Relaxed structures: Pm-3m ScAl3(100) on Fm-3m NdSb(100)

5 cells of ScAl3(100) on 4 of NdSb(100), with [02-1] along [011]; the film is strained by −1.0% and −1.0% in the plane and +0.9% along its normal. The learned potential PET-MAD placed the film on the substrate, for up to three pairs of terminations. DFT then relaxed up to 6 Å on each side of the interface, with the rest of the substrate held and the rest of the film rigid, and the same atoms of each slab alone.

The interface (45 Al, 16 Nd, 16 Sb and 15 Sc atoms), relaxed in r2SCAN+rVV10:
92
Lattice="9.0317 0 0 0 9.0317 0 0 0 35.84" pbc="T T F"
Sb 4.513 0.017 6.505
Sb 9.028 0.017 6.505
Sb 4.513 4.532 6.505
Sb 9.028 4.532 6.505
Nd 2.258 2.276 6.661
Nd 6.773 2.276 6.661
Nd 2.258 6.792 6.661
Nd 6.773 6.792 6.661
Nd 0 0.011 9.82
Nd 4.516 0.011 9.82
Sb 2.254 2.27 9.837
Sb 6.77 2.27 9.837
Nd 0 4.527 9.82
Nd 4.516 4.527 9.82
Sb 2.254 6.786 9.837
Sb 6.77 6.786 9.837
Sb 0 0.007 12.997
Sb 4.516 0.007 12.996
Nd 2.265 2.268 13.031
Nd 6.771 2.272 13.032
Sb 0 4.523 12.996
Nd 2.261 6.774 13.031
Nd 6.767 6.778 13.032
Sb 4.516 4.523 13.06
Nd 0.002 0 16.141
Nd 4.517 0.004 16.088
Nd 0.003 4.519 16.088
Sb 2.258 2.243 16.337
Sb 6.795 2.259 16.34
Nd 4.518 4.516 16.302
Sb 2.245 6.776 16.337
Sb 6.775 6.793 16.34
Al 5.441 2.553 18.835
Al 2.562 3.586 18.836
Al 6.473 5.436 18.836
Al 3.591 6.465 18.837
Al 1.779 0.842 18.902
Al 8.186 1.771 18.903
Al 0.849 7.248 18.902
Al 7.257 8.179 18.903
Al 0.002 4.51 19.111
Al 4.516 9.026 19.111
Sc 4.518 4.51 20.814
Al 3.602 1.794 20.932
Al 7.232 3.594 20.931
Al 1.802 5.425 20.932
Al 5.433 7.225 20.931
Al 0.002 9.025 21.027
Sc 6.346 0.91 21.058
Sc 0.918 2.681 21.058
Sc 8.117 6.338 21.059
Sc 2.689 8.109 21.059
Al 5.408 2.718 23.02
Al 2.726 3.618 23.02
Al 6.309 5.4 23.02
Al 3.627 6.3 23.02
Al 1.819 0.899 23.057
Al 8.128 1.811 23.056
Al 0.002 4.509 23.06
Al 0.907 7.207 23.057
Al 7.216 8.12 23.056
Al 4.517 9.025 23.06
Sc 6.324 0.896 25.099
Al 3.615 1.799 25.099
Sc 0.905 2.703 25.099
Al 7.228 3.605 25.099
Sc 4.517 4.509 25.099
Al 1.809 5.412 25.099
Sc 8.13 6.315 25.099
Al 5.421 7.218 25.099
Sc 2.711 8.122 25.099
Al 0.002 9.024 25.099
Al 4.518 0 27.178
Al 1.81 0.9 27.179
Al 8.131 1.806 27.178
Al 5.422 2.707 27.179
Al 2.712 3.612 27.178
Al 0.003 4.513 27.179
Al 6.324 5.418 27.178
Al 3.616 6.319 27.179
Al 0.905 7.225 27.178
Al 7.229 8.126 27.179
Sc 6.323 0.9 29.202
Al 3.615 1.805 29.22
Sc 0.904 2.707 29.202
Al 7.228 3.611 29.22
Sc 4.517 4.513 29.202
Al 1.809 5.418 29.22
Sc 8.129 6.319 29.202
Al 5.421 7.224 29.22
Sc 2.71 8.126 29.202
Al 0.002 9.03 29.22

The strained slab of Pm-3m ScAl3(100) alone (45 Al and 15 Sc atoms), relaxed in r2SCAN+rVV10:
60
Lattice="9.0317 0 0 0 9.0317 0 0 0 24" pbc="T T F"
Al 1.808 0.894 6.818
Al 8.13 1.798 6.819
Al 5.42 2.701 6.818
Al 2.711 3.604 6.819
Al 0.001 4.507 6.818
Al 6.323 5.411 6.819
Al 3.614 6.313 6.818
Al 0.904 7.217 6.819
Al 7.227 8.12 6.818
Al 4.517 9.023 6.819
Al 3.614 1.798 8.887
Al 7.227 3.604 8.887
Al 1.808 5.41 8.887
Al 5.421 7.216 8.887
Al 0.002 9.023 8.887
Sc 6.324 0.894 8.968
Sc 0.905 2.701 8.968
Sc 4.518 4.507 8.968
Sc 8.13 6.314 8.968
Sc 2.711 8.12 8.968
Al 1.808 0.894 10.994
Al 8.131 1.797 10.994
Al 5.421 2.7 10.994
Al 2.712 3.604 10.994
Al 0.002 4.507 10.994
Al 6.324 5.41 10.994
Al 3.615 6.313 10.994
Al 0.905 7.216 10.994
Al 7.227 8.119 10.994
Al 4.518 9.023 10.994
Sc 6.325 0.894 13.045
Al 3.616 1.796 13.045
Sc 0.906 2.7 13.045
Al 7.229 3.603 13.045
Sc 4.519 4.507 13.045
Al 1.81 5.409 13.045
Sc 8.131 6.313 13.045
Al 5.423 7.215 13.045
Sc 2.712 8.119 13.045
Al 0.004 9.022 13.045
Al 1.811 0.898 15.125
Al 8.132 1.803 15.125
Al 5.424 2.704 15.125
Al 2.713 3.61 15.125
Al 0.005 4.511 15.125
Al 6.326 5.416 15.125
Al 3.617 6.317 15.125
Al 0.907 7.222 15.125
Al 7.23 8.123 15.125
Al 4.519 9.029 15.125
Sc 6.324 0.898 17.148
Sc 0.905 2.704 17.148
Sc 4.518 4.51 17.148
Sc 8.131 6.317 17.148
Sc 2.712 8.123 17.148
Al 3.616 1.803 17.167
Al 7.229 3.609 17.167
Al 1.81 5.415 17.167
Al 5.423 7.222 17.167
Al 0.004 9.028 17.167

The interface (45 Al, 16 Nd, 16 Sb and 15 Sc atoms), relaxed in r2SCAN+rVV10:
92
Lattice="9.0317 0 0 0 9.0317 0 0 0 38.4" pbc="T T F"
Sb 4.513 0.017 7.663
Sb 9.028 0.017 7.663
Sb 4.513 4.532 7.663
Sb 9.028 4.532 7.663
Nd 2.258 2.276 7.818
Nd 6.773 2.276 7.818
Nd 2.258 6.792 7.818
Nd 6.773 6.792 7.818
Nd 0 0.011 10.978
Nd 4.516 0.011 10.978
Sb 2.254 2.27 10.994
Sb 6.77 2.27 10.994
Nd 0 4.527 10.978
Nd 4.516 4.527 10.978
Sb 2.254 6.786 10.994
Sb 6.77 6.786 10.994
Nd 2.261 2.264 14.138
Nd 6.776 2.263 14.201
Sb 4.534 4.535 14.175
Sb 9.021 4.537 14.175
Nd 2.261 6.779 14.201
Nd 6.776 6.78 14.15
Sb 4.532 9.022 14.175
Sb 9.019 9.024 14.175
Nd 4.525 0.117 17.28
Sb 2.265 2.258 17.27
Nd 0.004 4.398 17.279
Nd 4.407 4.517 17.28
Nd 0.126 9.029 17.278
Sb 6.782 2.256 17.714
Sb 2.266 6.772 17.714
Sb 6.781 6.775 18.011
Sc 2.273 2.249 20.171
Sc 7.606 0.432 20.262
Sc 5.971 4.064 20.262
Sc 0.459 5.946 20.264
Sc 4.091 7.58 20.26
Al 4.909 1.295 20.386
Al 8.669 3.201 20.384
Al 3.227 4.884 20.387
Al 1.321 8.644 20.381
Al 6.791 6.763 20.743
Al 3.148 0.442 22.344
Al 0.469 1.373 22.344
Al 6.79 2.248 22.338
Al 4.079 3.122 22.345
Al 1.4 4.052 22.345
Al 2.275 6.764 22.338
Al 7.745 4.912 22.4
Al 4.939 5.808 22.4
Al 8.642 7.719 22.399
Al 5.835 8.614 22.399
Sc 7.686 0.456 24.444
Sc 5.895 4.038 24.445
Sc 0.484 5.868 24.444
Al 6.79 6.763 24.408
Sc 4.066 7.658 24.445
Al 4.971 1.344 24.457
Sc 2.275 2.247 24.456
Al 8.61 3.15 24.457
Al 3.178 4.944 24.457
Al 1.371 8.582 24.457
Al 3.177 0.439 26.504
Al 0.469 1.345 26.504
Al 6.79 2.245 26.504
Al 4.082 3.151 26.504
Al 1.371 4.052 26.504
Al 7.695 4.958 26.504
Al 4.983 5.858 26.504
Al 2.276 6.764 26.504
Al 8.596 7.664 26.504
Al 5.888 8.57 26.504
Sc 7.691 0.44 28.543
Sc 2.272 2.247 28.543
Sc 5.885 4.053 28.543
Sc 0.466 5.859 28.543
Sc 4.079 7.665 28.543
Al 4.983 1.343 28.603
Al 8.595 3.15 28.603
Al 3.176 4.956 28.603
Al 6.789 6.762 28.603
Al 1.37 8.569 28.603
Al 3.177 0.441 30.663
Al 0.468 1.346 30.662
Al 6.789 2.248 30.663
Al 4.08 3.153 30.662
Al 1.37 4.054 30.663
Al 7.693 4.959 30.662
Al 4.983 5.86 30.663
Al 2.274 6.765 30.662
Al 8.596 7.667 30.663
Al 5.887 8.572 30.662

The strained slab of Pm-3m ScAl3(100) alone (45 Al and 15 Sc atoms), relaxed in r2SCAN+rVV10:
60
Lattice="9.0317 0 0 0 9.0317 0 0 0 24" pbc="T T F"
Sc 7.702 0.429 6.792
Sc 2.283 2.235 6.792
Sc 5.896 4.042 6.792
Sc 0.476 5.848 6.792
Sc 4.089 7.654 6.792
Al 4.992 1.332 6.901
Al 8.605 3.139 6.901
Al 3.186 4.945 6.901
Al 6.799 6.751 6.901
Al 1.38 8.557 6.902
Al 3.186 0.429 8.863
Al 0.476 1.332 8.863
Al 6.799 2.235 8.863
Al 4.089 3.139 8.863
Al 1.38 4.041 8.863
Al 7.702 4.945 8.863
Al 4.992 5.848 8.863
Al 2.283 6.751 8.863
Al 8.605 7.654 8.863
Al 5.896 8.557 8.863
Sc 7.702 0.428 10.952
Al 4.992 1.332 10.958
Sc 2.283 2.235 10.952
Al 8.605 3.138 10.958
Sc 5.896 4.041 10.952
Al 3.186 4.944 10.958
Sc 0.477 5.847 10.952
Al 6.799 6.751 10.958
Sc 4.089 7.654 10.952
Al 1.38 8.557 10.958
Al 3.185 0.427 13.007
Al 0.478 1.333 13.008
Al 6.798 2.233 13.007
Al 4.09 3.139 13.008
Al 1.379 4.039 13.007
Al 7.703 4.946 13.008
Al 4.991 5.846 13.007
Al 2.284 6.752 13.008
Al 8.604 7.652 13.007
Al 5.896 8.558 13.008
Sc 7.699 0.428 15.047
Sc 2.28 2.234 15.047
Sc 5.893 4.04 15.047
Sc 0.474 5.847 15.047
Sc 4.087 7.653 15.047
Al 4.991 1.331 15.107
Al 8.604 3.137 15.107
Al 3.185 4.944 15.107
Al 6.797 6.75 15.107
Al 1.378 8.556 15.107
Al 3.185 0.429 17.166
Al 0.476 1.334 17.166
Al 6.798 2.235 17.166
Al 4.088 3.14 17.166
Al 1.379 4.042 17.166
Al 7.701 4.947 17.166
Al 4.991 5.848 17.166
Al 2.282 6.753 17.166
Al 8.604 7.654 17.166
Al 5.895 8.559 17.166
